Relaxed structures from a DFT study of a Si dangling bond (backed by two Si and one O) near the interface of HfO2 on Si(001)

They can include metastable forms and reference structures, such as a clean host or a free molecule. Learned potentials proposed many of the starting structures, and made any amorphous part.

A reaction's end (H5Hf39O90Si104, charge +1), relaxed in r2SCAN:
238
Lattice="10.8885 0 0 0 10.8885 0 -0.3885 -0.5417 31.6355" pbc="T T T"
O 1.335 9.353 0.143
O 1.207 4.16 0.254
Si 7.644 8.374 0.383
Si 0.162 10.479 0.401
Si 5.361 10.698 0.411
Si 2.406 3.071 0.551
Si 10.872 5.188 0.639
Si 7.445 3.177 0.728
Si 5.832 4.973 0.716
Si 2.392 8.22 0.683
Si 1.233 1.317 1.68
Si 9.326 9.48 1.693
Si 6.531 1.334 1.829
Si 9.307 4.028 1.916
Si 3.976 4.113 1.926
Si 6.694 6.795 1.894
Si 3.928 9.503 1.873
Si 1.135 6.751 1.962
Si 8.012 -0.013 3.107
Si 10.727 2.611 3.146
Si 2.555 0.022 3.175
Si 5.285 8.132 3.227
Si 10.629 8.158 3.203
Si 5.221 2.663 3.279
Si 2.586 5.452 3.269
Si 8.055 5.474 3.292
Si 9.354 1.313 4.54
Si 1.192 4.027 4.532
Si 1.159 9.532 4.522
Si 6.666 9.526 4.53
Si 3.876 1.326 4.63
Si 6.631 4.07 4.576
Si 3.91 6.817 4.622
Si 9.382 6.813 4.657
Si 5.294 -0.028 5.926
Si 10.701 -0.023 5.925
Si 8.011 2.699 5.911
Si 10.761 5.412 5.934
Si 2.522 8.183 5.926
Si 7.989 8.182 5.95
Si 2.528 2.71 5.957
Si 5.27 5.431 5.953
Si 1.162 1.348 7.295
Si 6.647 1.345 7.297
Si 3.901 4.075 7.319
Si 9.37 4.067 7.277
Si 1.205 6.79 7.314
Si 6.631 6.813 7.297
Si 3.911 9.517 7.283
Si 9.353 9.522 7.321
Si 2.553 -0.001 8.627
Si 8.013 5.448 8.621
Si 7.993 -0.012 8.691
Si 5.289 2.717 8.659
Si 10.716 2.721 8.661
Si 2.56 5.442 8.701
Si 10.713 8.15 8.668
Si 5.257 8.155 8.659
Si 3.901 1.355 9.999
Si 9.359 1.378 10.029
Si 6.657 4.116 9.997
Si 9.348 6.782 10.028
Si 1.213 9.524 9.996
Si 6.601 9.509 10.045
Si 1.179 4.071 10.053
Si 3.939 6.798 10.06
Si -0.132 0.016 11.345
Si 5.232 0.012 11.387
Si 2.581 2.715 11.392
Si 8.015 2.783 11.365
Si 5.312 5.43 11.42
Si 10.704 5.441 11.416
Si 7.938 8.093 11.391
Si 2.567 8.18 11.38
Si 9.346 9.515 12.594
Si 6.576 1.475 12.659
Si 1.236 6.792 12.727
Si 1.234 1.354 12.758
Si 3.959 4.056 12.774
Si 9.346 4.099 12.823
Si 3.895 9.53 12.787
Si 6.631 6.738 12.884
Si 7.979 0.075 13.814
Si 10.681 8.167 13.957
Si -0.064 2.776 14.103
Si 2.64 5.451 14.111
Si 2.55 0.007 14.187
Si 5.289 2.726 14.22
Si 5.234 8.169 14.168
Si 7.975 5.345 14.328
Si 9.334 1.359 15.19
Si 6.678 9.691 15.228
Si 9.463 6.803 15.432
Si 1.109 9.468 15.402
Si 1.285 4.13 15.531
Si 3.933 1.339 15.6
Si 3.858 6.853 15.613
Si 6.493 4.065 15.806
H 8.486 2.188 16.079
Si 8.137 8.407 16.44
Si 10.362 -0.21 16.523
Si 0.333 5.918 16.735
Si 1.939 7.7 16.667
Si 5.488 0.036 16.849
Si 2.883 3.023 16.912
Si 5.011 5.379 17.078
O 9.217 9.56 17.188
O 7.067 7.732 17.416
O 3.904 4.187 17.542
O 6.434 1.155 17.627
Si 6.863 2.736 17.846
O 10.632 0.512 17.987
O 4.942 9.853 18.011
H 2.142 8.139 18.065
H 8.302 2.834 18.158
O 0.021 5.446 18.257
O 2.473 2.323 18.357
O 5.617 5.956 18.503
Hf 5.929 8.037 19.031
O 6.05 3.303 19.198
Hf 9.275 10.262 19.242
Hf 1.008 1.423 19.459
O 7.636 9.184 19.456
O 1.664 10.313 19.539
O 3.825 7.872 19.605
Hf 3.638 9.978 19.733
O 10.601 2.876 19.817
O 8.61 6.224 19.799
O 8.15 0.936 19.858
O 4.556 1.001 20.027
Hf 10.126 4.887 19.969
Hf 3.998 3.12 20.166
O 10.117 8.755 20.229
Hf 6.866 5.09 20.372
O 2.521 4.458 20.457
O 8.468 3.818 20.616
O 6.558 7.154 20.735
O 5.383 9.505 20.714
Hf 6.417 0.412 20.831
O 10.499 0.399 20.778
O 2.176 1.931 21.042
O 4.873 4.923 20.955
Hf 3.282 6.535 21.097
Hf 8.448 7.872 21.17
Hf 9.174 2.042 21.358
O 0.411 5.272 21.515
Hf 0.829 9.572 21.478
O 1.527 7.634 21.563
O 2.908 10.07 21.659
O 7.575 9.885 21.91
O 7.222 1.872 22.05
O 4.202 2.792 22.189
Hf 1.659 3.754 22.262
O 4.413 7.479 22.341
O 6.909 5 22.423
O 9.159 6.31 22.363
O -0.23 2.801 22.556
O 5.296 0.299 22.692
Hf 3.296 0.847 22.733
O 10.104 8.685 22.748
Hf 5.656 8.929 22.834
O 3.055 5.317 22.893
Hf 0.177 6.735 22.999
Hf 5.082 4.482 23.196
O 7.446 7.939 23.248
O 0.97 -0.355 23.309
O 9.145 0.78 23.381
O 2.054 2.196 23.629
Hf 8.613 9.735 23.763
Hf 6.812 1.443 24.038
O 0.878 5 24.032
Hf 7.865 5.976 24.01
Hf 0.209 1.432 24.076
O 6.163 3.25 24.305
O 1.655 7.676 24.325
O 3.297 -0.279 24.476
O 5.763 5.964 24.507
O 6.714 10.305 24.51
O 9.948 6.63 24.81
O 4.943 8.55 24.755
Hf 2.652 5.925 24.928
O 3.726 4.172 25.082
O 8.575 4.399 25.187
Hf 1.664 9.536 25.269
O 5.117 1.359 25.511
O 0.278 2.82 25.518
O 8.002 1.476 25.746
O 8.95 9.595 25.701
O 0.742 0.373 25.794
Hf 10.54 4.76 25.755
O 7.675 7.036 25.822
Hf 4.805 10.279 25.879
Hf 5.697 7.219 26.119
Hf 4.353 2.937 26.469
O 1.439 5.611 26.516
O 3.677 6.787 26.464
Hf 9.442 7.73 26.581
O 0.386 8.648 26.728
Hf 7.797 3.253 26.808
O 3.085 9.466 26.771
O 5.934 4.137 26.877
O 6.231 9.162 27.032
Hf 8.023 -0.159 27.298
O 9.781 3.344 27.325
Hf 0.479 1.793 27.362
O 2.491 2.672 27.368
O 9.912 5.948 27.484
O 4.512 0.332 27.897
O 9.828 0.461 27.863
O 7.109 1.671 27.998
Hf 2.343 6.641 28.102
O 6.137 6.696 28.108
O 8.916 8.862 28.204
O 1.444 0.193 28.542
O 7.837 4.292 28.712
O 3.676 5.255 28.666
Hf -0.055 9.695 28.712
O 4.743 2.923 28.77
Hf 3.145 9.909 28.793
Hf 5.864 4.848 28.877
Hf 10.072 4.587 29.012
O 1.665 8.444 28.992
O 0.511 2.948 29.097
O 6.949 -0.473 29.164
Hf 2.479 3.609 29.184
O 1.194 5.349 29.156
O 4.394 8.416 29.215
Hf 6.378 8.451 29.185
Hf 5.656 1.141 29.274
O 7.504 7.343 30.492
O 10.211 10.238 30.513
O 4.436 -0.059 30.611
O 2.779 2.413 30.749
O 5.379 4.857 30.787
H 7.249 2.296 30.875
O 9.775 5.106 30.896
H 2.657 6.996 31.165
O 6.09 9.007 31.554

A reaction's end (H5Hf39O90Si104, charge +1), relaxed in r2SCAN:
238
Lattice="10.8885 0 0 0 10.8885 0 -0.3885 -0.5417 31.6355" pbc="T T T"
O 1.329 9.351 0.156
O 1.196 4.149 0.269
Si 7.64 8.378 0.379
Si 0.161 10.482 0.401
Si 5.358 10.704 0.421
Si 2.409 3.072 0.537
Si 10.872 5.189 0.647
Si 7.447 3.178 0.726
Si 5.83 4.971 0.719
Si 2.391 8.218 0.679
Si 1.237 1.315 1.672
Si 9.325 9.478 1.687
Si 6.535 1.336 1.829
Si 9.305 4.025 1.915
Si 3.976 4.107 1.922
Si 6.695 6.794 1.89
Si 3.927 9.499 1.872
Si 1.141 6.748 1.962
Si 8.012 -0.018 3.099
Si 10.727 2.604 3.136
Si 2.552 0.017 3.166
Si 5.282 8.125 3.219
Si 10.628 8.154 3.192
Si 5.219 2.658 3.272
Si 2.587 5.445 3.264
Si 8.053 5.472 3.284
Si 9.353 1.306 4.529
Si 1.19 4.019 4.519
Si 1.156 9.526 4.508
Si 6.665 9.52 4.516
Si 3.875 1.318 4.616
Si 6.628 4.066 4.56
Si 3.911 6.808 4.614
Si 9.382 6.807 4.644
Si 5.29 -0.038 5.907
Si 10.698 -0.033 5.91
Si 2.525 2.698 5.939
Si 8.005 2.694 5.893
Si 5.269 5.419 5.938
Si 10.758 5.403 5.916
Si 2.518 8.174 5.908
Si 7.986 8.173 5.931
Si 1.161 1.336 7.275
Si 6.638 1.339 7.272
Si 3.899 4.06 7.297
Si 9.368 4.056 7.254
Si 1.2 6.78 7.293
Si 6.631 6.801 7.274
Si 3.907 9.507 7.262
Si 9.35 9.509 7.3
Si 2.546 -0.017 8.607
Si 5.271 2.693 8.642
Si 10.713 2.709 8.633
Si 8.011 5.435 8.595
Si 5.252 8.141 8.628
Si 10.709 8.137 8.647
Si 7.989 -0.014 8.654
Si 2.556 5.427 8.669
Si 3.878 1.332 9.993
Si 9.364 1.358 9.997
Si 1.181 4.054 10.02
Si 6.654 4.092 9.954
Si 3.928 6.786 10.022
Si 9.35 6.764 10.004
Si 1.208 9.51 9.976
Si 6.596 9.509 9.994
Si -0.133 0.004 11.328
Si 8.015 2.761 11.319
Si 7.946 8.116 11.328
Si 5.217 -0.027 11.36
Si 2.537 2.685 11.387
Si 5.3 5.404 11.356
Si 10.722 5.423 11.384
Si 2.557 8.16 11.352
Si 6.586 1.433 12.596
Si 9.354 9.503 12.576
Si 3.933 4.049 12.716
Si 1.235 6.78 12.712
Si 1.185 1.336 12.79
Si 9.363 4.066 12.763
Si 6.603 6.773 12.759
Si 3.872 9.501 12.772
Si 7.959 0.035 13.793
Si 10.69 8.162 13.953
Si 5.262 2.669 14.111
Si 2.631 5.421 14.087
Si 8.031 5.454 14.128
Si 5.203 8.101 14.127
Si 2.542 -0.018 14.185
Si -0.131 2.756 14.164
Si 6.675 9.586 15.152
Si 9.269 1.275 15.261
Si 6.447 4.264 15.419
Si 9.475 6.789 15.419
Si 1.126 9.426 15.427
Si 1.304 4.103 15.518
Si 3.958 1.308 15.574
Si 3.878 6.766 15.622
Si 8.102 8.342 16.445
H 7.303 3.446 16.5
Si 10.341 10.579 16.57
Si 5.522 -0.049 16.746
Si 0.328 5.864 16.733
Si 1.956 7.634 16.676
Si 2.895 2.963 16.888
Si 7.879 2.028 16.983
Si 5.065 5.277 17.107
O 9.179 9.481 17.202
O 6.961 7.65 17.328
O 6.627 1.07 17.357
O 4.02 4.033 17.518
O 10.572 0.433 18.019
O 4.976 9.869 17.952
H 2.171 8.064 18.074
H 8.48 2.675 18.162
O -0.033 5.397 18.232
O 2.346 2.313 18.275
O 5.702 5.768 18.521
Hf 5.97 7.993 19.058
Hf 9.247 10.201 19.33
O 7.73 8.961 19.405
Hf 1.007 1.394 19.479
O 1.665 10.285 19.537
O 3.902 7.876 19.584
Hf 3.668 9.986 19.717
O 10.574 2.826 19.78
O 8.572 6.126 19.849
O 8.09 0.876 19.868
O 4.346 1.043 19.931
O 5.99 3.006 20.014
Hf 10.116 4.847 19.994
Hf 3.962 3.152 20.252
O 10.125 8.715 20.32
O 2.494 4.54 20.494
Hf 6.838 4.935 20.472
O 5.498 9.698 20.608
O 8.513 3.755 20.671
O 10.491 0.363 20.789
Hf 6.256 0.853 20.786
O 6.519 7.108 20.751
O 2.1 1.959 21.076
O 4.826 5.041 21.07
Hf 3.34 6.603 21.153
Hf 8.383 7.834 21.185
Hf 9.215 1.986 21.402
Hf 0.865 9.568 21.496
O 0.362 5.276 21.553
O 1.534 7.638 21.589
O 2.955 10.057 21.637
O 7.633 9.896 21.879
O 7.31 1.917 22.184
O 4.074 2.855 22.263
Hf 1.667 3.808 22.302
O 4.428 7.659 22.336
O 9.151 6.343 22.417
O 6.918 4.931 22.506
O 5.245 0.436 22.644
O -0.218 2.82 22.559
Hf 3.199 0.848 22.769
Hf 5.705 9.101 22.773
O 3.046 5.423 22.944
O 10.203 8.738 22.866
Hf 0.173 6.764 23.016
Hf 5.032 4.524 23.249
O 7.431 7.962 23.243
O 1.092 -0.236 23.261
O 9.237 0.767 23.395
O 2.047 2.259 23.689
Hf 8.631 9.755 23.726
Hf 7.855 6.006 24.032
Hf 0.218 1.479 24.104
Hf 6.795 1.484 24.109
O 0.874 5.037 24.068
O 6.017 3.25 24.416
O 1.651 7.727 24.353
O 6.692 10.35 24.435
O 3.31 -0.259 24.505
O 5.747 5.996 24.518
O 9.946 6.656 24.845
O 4.981 8.592 24.759
Hf 2.631 5.99 24.966
O 3.687 4.239 25.103
O 8.562 4.42 25.219
Hf 1.667 9.569 25.29
O 5.136 1.335 25.589
O 0.266 2.861 25.55
O 8.884 9.618 25.71
O 0.735 0.397 25.801
O 8.013 1.513 25.764
Hf 10.531 4.804 25.782
O 7.667 7.051 25.843
Hf 4.793 10.274 25.911
Hf 5.69 7.257 26.109
Hf 4.395 2.989 26.428
O 3.676 6.836 26.495
O 1.426 5.663 26.558
Hf 9.424 7.773 26.584
O 0.365 8.703 26.743
O 3.065 9.488 26.799
Hf 7.811 3.289 26.854
O 5.952 4.189 26.902
O 6.242 9.198 27.054
Hf 8.026 -0.136 27.319
Hf 0.494 1.827 27.375
O 2.522 2.696 27.353
O 9.788 3.384 27.363
O 9.905 5.992 27.516
O 4.507 0.327 27.944
O 9.833 0.499 27.872
O 7.104 1.697 28.014
Hf 2.355 6.678 28.135
O 6.138 6.733 28.115
O 8.911 8.902 28.222
O 1.446 0.225 28.558
O 7.84 4.321 28.747
O 3.692 5.291 28.683
Hf -0.057 9.725 28.706
O 4.748 2.952 28.77
Hf 3.136 9.937 28.829
Hf 5.873 4.892 28.887
Hf 10.104 4.629 29.029
O 1.652 8.472 29.015
O 0.544 2.981 29.1
O 6.947 -0.444 29.195
Hf 2.519 3.627 29.165
O 1.215 5.376 29.19
O 4.383 8.43 29.235
Hf 6.369 8.479 29.186
Hf 5.651 1.167 29.285
O 7.493 7.352 30.49
O 10.21 10.253 30.522
O 4.424 -0.044 30.638
O 2.79 2.428 30.744
O 5.365 4.867 30.8
H 7.267 2.3 30.88
O 9.775 5.127 30.918
H 2.658 6.997 31.162
O 6.087 9.013 31.573

A reaction's end (H5Hf39O90Si104, charge +1), relaxed in r2SCAN:
238
Lattice="10.8885 0 0 0 10.8885 0 -0.3885 -0.5417 31.6355" pbc="T T T"
O 1.333 9.352 0.156
O 1.196 4.147 0.272
Si 7.642 8.378 0.378
Si 0.162 10.479 0.399
Si 5.362 10.707 0.422
Si 2.409 3.071 0.536
Si 10.872 5.187 0.647
Si 7.452 3.177 0.725
Si 5.833 4.97 0.718
Si 2.396 8.218 0.676
Si 1.238 1.313 1.671
Si 9.329 9.475 1.687
Si 6.539 1.336 1.83
Si 9.307 4.022 1.918
Si 3.979 4.104 1.92
Si 6.699 6.792 1.889
Si 3.931 9.497 1.87
Si 1.144 6.746 1.959
Si 8.016 -0.02 3.097
Si 10.73 2.602 3.135
Si 2.554 0.014 3.164
Si 5.286 8.123 3.217
Si 10.632 8.151 3.19
Si 5.223 2.656 3.271
Si 2.591 5.443 3.26
Si 8.056 5.469 3.285
Si 9.356 1.302 4.527
Si 1.195 4.017 4.516
Si 1.16 9.522 4.507
Si 6.669 9.517 4.514
Si 3.878 1.315 4.614
Si 6.631 4.062 4.561
Si 3.915 6.805 4.611
Si 9.387 6.803 4.642
Si 5.294 -0.042 5.904
Si 10.701 -0.037 5.907
Si 2.53 2.697 5.936
Si 8.008 2.687 5.891
Si 5.273 5.417 5.937
Si 10.764 5.4 5.913
Si 2.522 8.17 5.906
Si 7.991 8.169 5.929
Si 9.372 4.052 7.247
Si 1.163 1.334 7.267
Si 6.642 1.331 7.272
Si 3.904 4.057 7.296
Si 1.208 6.775 7.291
Si 6.635 6.798 7.272
Si 3.913 9.503 7.258
Si 9.355 9.504 7.298
Si 2.55 -0.017 8.594
Si 5.281 2.693 8.639
Si 10.714 2.705 8.626
Si 8.018 5.43 8.589
Si 5.255 8.136 8.627
Si 10.717 8.134 8.643
Si 7.987 -0.03 8.655
Si 2.563 5.423 8.67
Si 3.886 1.326 9.98
Si 9.361 1.352 9.983
Si 1.18 4.049 10.013
Si 6.662 4.094 9.955
Si 3.938 6.78 10.026
Si 9.353 6.762 9.996
Si 1.222 9.506 9.966
Si 6.599 9.49 10.006
Si 10.748 -0.01 11.305
Si 8.013 2.744 11.312
Si 7.942 8.08 11.343
Si 2.569 8.161 11.35
Si 5.215 -0.034 11.354
Si 2.557 2.694 11.37
Si 5.315 5.406 11.366
Si 10.731 5.428 11.377
Si 6.55 1.45 12.591
Si 9.366 9.477 12.559
Si 1.22 1.291 12.749
Si 3.948 4.045 12.714
Si 9.333 4.089 12.749
Si 1.242 6.791 12.709
Si 6.628 6.731 12.812
Si 3.89 9.487 12.781
Si 7.941 0.018 13.714
Si 0.075 2.927 13.987
Si 10.682 8.146 13.961
Si 5.264 2.698 14.131
Si 2.691 5.474 14.064
Si 2.544 -0.035 14.184
Si 7.994 5.362 14.217
Si 5.239 8.107 14.153
H 10.116 2.225 15.212
Si 6.708 9.616 15.193
Si 8.995 1.099 15.428
Si 9.466 6.755 15.412
Si 1.126 9.415 15.419
Si 3.95 1.298 15.546
Si 1.385 4.172 15.513
Si 6.582 4.019 15.616
Si 3.941 6.753 15.656
Si 8.112 8.309 16.464
Si 10.333 10.516 16.612
Si 0.338 5.89 16.734
Si 1.994 7.636 16.674
Si 5.499 -0.02 16.774
Si 7.569 2.288 16.885
Si 2.915 2.948 16.882
Si 5.133 5.204 17.118
O 6.941 7.637 17.32
O 9.22 9.388 17.251
O 6.499 1.141 17.427
O 4.023 4.009 17.55
O 4.944 9.858 17.944
O 10.571 0.406 18.031
H 8.355 2.807 18.027
H 2.173 8.084 18.071
O 2.297 2.297 18.234
O -0.015 5.397 18.224
O 5.717 5.746 18.543
Hf 5.958 7.988 19.057
Hf 9.221 10.214 19.349
O 7.708 8.966 19.4
Hf 0.993 1.394 19.48
O 1.657 10.285 19.547
O 3.896 7.876 19.586
Hf 3.661 9.992 19.72
O 10.562 2.829 19.779
O 8.571 6.135 19.844
O 8.079 0.896 19.879
O 4.324 1.054 19.922
O 5.981 3.009 20.028
Hf 10.11 4.85 19.984
Hf 3.952 3.164 20.256
O 10.108 8.726 20.331
O 2.484 4.55 20.493
Hf 6.831 4.942 20.468
O 5.49 9.712 20.607
O 8.508 3.77 20.679
O 10.48 0.37 20.796
Hf 6.241 0.88 20.774
O 6.51 7.112 20.753
O 2.092 1.971 21.07
O 4.817 5.046 21.074
Hf 3.333 6.609 21.156
Hf 8.373 7.837 21.187
Hf 9.203 1.998 21.401
O 0.346 5.279 21.548
Hf 0.856 9.573 21.498
O 1.524 7.642 21.59
O 2.948 10.062 21.643
O 7.638 9.89 21.874
O 7.299 1.928 22.185
O 4.065 2.862 22.265
Hf 1.655 3.814 22.301
O 4.421 7.667 22.336
O 9.141 6.351 22.421
O 6.907 4.939 22.508
O 5.238 0.446 22.64
O -0.226 2.826 22.562
Hf 3.192 0.855 22.769
Hf 5.699 9.111 22.767
O 3.037 5.428 22.945
O 10.2 8.743 22.877
Hf 0.163 6.768 23.015
Hf 5.024 4.528 23.25
O 7.42 7.966 23.247
O 1.083 -0.231 23.264
O 9.223 0.774 23.399
O 2.037 2.265 23.687
Hf 8.625 9.759 23.726
Hf 7.844 6.011 24.032
Hf 0.208 1.484 24.103
Hf 6.789 1.489 24.106
O 0.865 5.042 24.067
O 6.011 3.255 24.418
O 1.643 7.73 24.354
O 6.683 10.355 24.429
O 3.302 -0.253 24.506
O 5.735 6 24.521
O 9.938 6.659 24.847
O 4.972 8.597 24.758
Hf 2.623 5.993 24.965
O 3.677 4.241 25.103
O 8.553 4.423 25.219
Hf 1.659 9.574 25.287
O 5.129 1.339 25.589
O 0.258 2.865 25.551
O 8.873 9.621 25.712
O 0.726 0.401 25.802
O 8.005 1.515 25.767
Hf 10.521 4.807 25.781
O 7.657 7.052 25.847
Hf 4.787 10.278 25.908
Hf 5.68 7.263 26.108
Hf 4.388 2.992 26.426
O 3.667 6.838 26.497
O 1.417 5.663 26.557
Hf 9.414 7.776 26.584
O 0.356 8.707 26.744
O 3.059 9.491 26.798
Hf 7.802 3.293 26.853
O 5.944 4.193 26.903
O 6.236 9.205 27.054
Hf 8.019 -0.13 27.319
Hf 0.486 1.83 27.374
O 2.513 2.699 27.352
O 9.78 3.386 27.364
O 9.897 5.995 27.517
O 4.498 0.332 27.943
O 9.826 0.501 27.874
O 7.096 1.703 28.016
Hf 2.342 6.677 28.132
O 6.128 6.739 28.116
O 8.902 8.903 28.224
O 1.44 0.226 28.559
O 7.832 4.326 28.747
O 3.682 5.296 28.687
Hf -0.063 9.727 28.702
O 4.74 2.957 28.77
Hf 3.13 9.938 28.824
Hf 5.865 4.896 28.885
Hf 10.094 4.63 29.028
O 1.649 8.472 29.014
O 0.536 2.982 29.101
O 6.941 -0.438 29.197
Hf 2.511 3.629 29.164
O 1.205 5.376 29.191
O 4.387 8.445 29.245
Hf 6.371 8.484 29.183
Hf 5.641 1.171 29.283
O 7.494 7.354 30.489
O 10.207 10.249 30.523
O 4.426 -0.035 30.646
O 2.787 2.428 30.742
O 5.363 4.868 30.801
H 7.277 2.299 30.881
O 9.769 5.123 30.92
H 2.663 6.998 31.159
O 6.092 9.017 31.578

A reaction's end (H5Hf39O90Si104, charge +1), relaxed in r2SCAN:
238
Lattice="10.8885 0 0 0 10.8885 0 -0.3885 -0.5417 31.6355" pbc="T T T"
O 1.322 9.33 0.156
O 1.2 4.132 0.262
Si 7.641 8.36 0.372
Si 0.161 10.467 0.405
Si 5.358 10.69 0.42
Si 2.413 3.055 0.526
Si 10.878 5.171 0.649
Si 7.448 3.16 0.719
Si 5.829 4.954 0.721
Si 2.39 8.2 0.671
Si 1.245 1.296 1.667
Si 9.326 9.455 1.682
Si 6.541 1.315 1.824
Si 9.31 4.001 1.907
Si 3.977 4.082 1.918
Si 6.701 6.774 1.885
Si 3.93 9.476 1.863
Si 1.148 6.727 1.96
Si 8.015 -0.042 3.093
Si 10.731 2.58 3.128
Si 2.557 -0.007 3.158
Si 5.285 8.102 3.211
Si 10.63 8.129 3.185
Si 5.222 2.632 3.264
Si 2.591 5.419 3.259
Si 8.059 5.447 3.275
Si 9.359 1.278 4.519
Si 1.194 3.992 4.511
Si 6.635 4.038 4.548
Si 1.161 9.5 4.498
Si 6.669 9.493 4.508
Si 3.88 1.29 4.608
Si 3.918 6.781 4.605
Si 9.388 6.779 4.635
Si 5.294 -0.068 5.898
Si 10.703 -0.062 5.899
Si 2.529 2.669 5.929
Si 8.009 2.663 5.88
Si 5.277 5.389 5.924
Si 10.762 5.374 5.907
Si 2.522 8.145 5.896
Si 7.99 8.142 5.921
Si 9.371 4.024 7.24
Si 3.911 9.476 7.249
Si 1.166 1.304 7.262
Si 6.646 1.305 7.261
Si 3.91 4.028 7.281
Si 1.208 6.749 7.28
Si 6.636 6.768 7.262
Si 9.357 9.477 7.287
Si 2.55 -0.051 8.593
Si 7.995 -0.053 8.642
Si 5.279 2.658 8.627
Si 10.713 2.673 8.616
Si 2.568 5.394 8.649
Si 8.016 5.401 8.583
Si 5.255 8.106 8.612
Si 10.716 8.105 8.633
Si 6.66 4.055 9.941
Si 3.889 1.294 9.975
Si 9.368 1.319 9.982
Si 1.192 4.017 9.986
Si 9.356 6.731 9.986
Si 3.932 6.753 10.008
Si 1.213 9.476 9.965
Si 6.604 9.461 9.98
Si 5.224 -0.075 11.338
Si -0.133 -0.037 11.315
Si 8.019 2.719 11.304
Si 5.306 5.373 11.338
Si 10.743 5.39 11.346
Si 2.562 8.124 11.342
Si 7.95 8.068 11.323
Si 2.537 2.645 11.355
Si 6.594 1.375 12.578
Si 9.351 9.466 12.566
Si 3.922 4.017 12.673
Si 9.407 4.02 12.715
Si 1.228 6.752 12.698
Si 1.199 1.292 12.765
Si 6.622 6.708 12.759
Si 3.885 9.457 12.761
Si 7.981 0.004 13.799
Si 10.679 8.125 13.949
Si 5.221 2.621 14.046
Si -0.126 2.696 14.134
Si 2.614 5.37 14.055
Si 8.076 5.378 14.093
Si 5.242 8.072 14.115
Si 2.543 -0.063 14.167
Si 6.684 9.567 15.168
Si 9.263 1.271 15.275
Si 6.79 3.821 15.321
Si 9.459 6.752 15.419
Si 1.107 9.408 15.415
Si 3.954 1.27 15.545
Si 1.283 4.068 15.491
Si 3.841 6.761 15.555
H 6.115 4.861 16.323
Si 8.097 8.317 16.473
Si 10.331 10.576 16.569
Si 5.545 -0.029 16.748
Si 0.321 5.838 16.719
Si 1.941 7.615 16.655
Si 7.722 2.231 16.773
Si 2.873 2.923 16.841
Si 4.854 5.391 17.222
O 9.183 9.462 17.208
O 6.636 1.099 17.309
O 6.968 7.633 17.384
O 4.01 4.009 17.461
H 8.355 2.88 17.943
O 10.587 0.427 18.017
O 4.991 9.904 17.971
H 2.209 8.017 18.053
O 2.322 2.291 18.231
O -0.026 5.399 18.229
O 5.543 5.849 18.586
Hf 5.96 8.055 19.095
Hf 9.242 10.248 19.322
O 7.722 9.012 19.425
Hf 0.999 1.423 19.478
O 1.665 10.312 19.546
O 3.883 7.932 19.61
Hf 3.662 10.035 19.726
O 10.568 2.854 19.787
O 8.094 0.92 19.885
O 8.565 6.155 19.855
O 4.367 1.082 19.953
O 6 3.066 20.036
Hf 10.11 4.872 19.994
Hf 3.986 3.179 20.307
O 10.119 8.756 20.315
O 2.514 4.572 20.497
Hf 6.847 4.965 20.532
O 5.49 9.725 20.627
O 8.522 3.794 20.716
O 10.49 0.393 20.791
Hf 6.272 0.859 20.807
O 6.522 7.144 20.773
O 2.107 1.994 21.073
O 4.834 5.076 21.13
Hf 3.339 6.638 21.172
Hf 8.391 7.876 21.193
Hf 9.213 2.015 21.414
O 0.363 5.304 21.549
Hf 0.86 9.599 21.497
O 1.528 7.668 21.6
O 2.95 10.09 21.645
O 7.614 9.942 21.897
O 7.304 1.944 22.206
O 4.08 2.877 22.3
Hf 1.66 3.836 22.305
O 9.146 6.372 22.421
O 4.421 7.69 22.359
O 6.925 4.941 22.549
O -0.214 2.848 22.567
O 5.241 0.457 22.667
Hf 3.195 0.869 22.787
Hf 5.702 9.129 22.797
O 10.187 8.764 22.858
O 3.032 5.453 22.959
Hf 0.167 6.79 23.018
O 1.087 -0.211 23.268
Hf 5.022 4.558 23.285
O 7.435 7.997 23.255
O 9.242 0.794 23.399
O 2.044 2.288 23.695
Hf 8.628 9.788 23.74
Hf 0.216 1.507 24.111
Hf 6.78 1.51 24.126
O 0.862 5.065 24.074
Hf 7.861 6.042 24.05
O 1.638 7.756 24.361
O 3.304 -0.237 24.519
O 5.998 3.274 24.457
O 5.751 6.03 24.534
O 6.693 10.377 24.458
O 4.979 8.619 24.776
O 9.939 6.685 24.851
Hf 2.616 6.023 24.978
O 3.681 4.278 25.116
O 8.559 4.449 25.234
Hf 1.661 9.595 25.302
O 5.126 1.353 25.607
O 0.266 2.888 25.559
O 8.888 9.645 25.72
O 0.73 0.423 25.809
O 8.011 1.539 25.772
Hf 10.528 4.828 25.791
O 7.664 7.084 25.859
Hf 4.784 10.296 25.933
Hf 5.687 7.283 26.127
Hf 4.403 3.022 26.431
O 3.67 6.865 26.504
O 1.419 5.692 26.571
Hf 9.423 7.797 26.598
O 0.362 8.728 26.755
O 3.056 9.513 26.812
Hf 7.811 3.312 26.865
O 5.957 4.221 26.915
O 6.237 9.22 27.07
Hf 8.024 -0.114 27.33
Hf 0.494 1.851 27.382
O 2.524 2.721 27.354
O 9.789 3.407 27.372
O 9.9 6.016 27.527
O 9.829 0.525 27.883
O 4.504 0.341 27.962
O 7.097 1.715 28.021
O 6.136 6.754 28.126
Hf 2.362 6.703 28.151
O 8.907 8.927 28.231
O 1.444 0.248 28.566
O 3.697 5.31 28.687
Hf -0.058 9.748 28.71
O 4.75 2.97 28.768
O 7.842 4.337 28.76
Hf 3.132 9.958 28.847
Hf 5.879 4.912 28.899
Hf 10.11 4.65 29.036
O 1.647 8.494 29.028
O 0.549 3.003 29.104
O 6.944 -0.424 29.209
Hf 2.526 3.645 29.167
O 1.219 5.396 29.199
O 4.369 8.434 29.231
Hf 6.36 8.498 29.198
Hf 5.649 1.186 29.297
O 7.49 7.342 30.479
O 10.21 10.256 30.531
O 4.419 -0.049 30.643
O 2.797 2.422 30.732
O 5.354 4.862 30.807
H 7.262 2.287 30.871
O 9.777 5.128 30.927
H 2.653 6.982 31.15
O 6.086 8.999 31.562
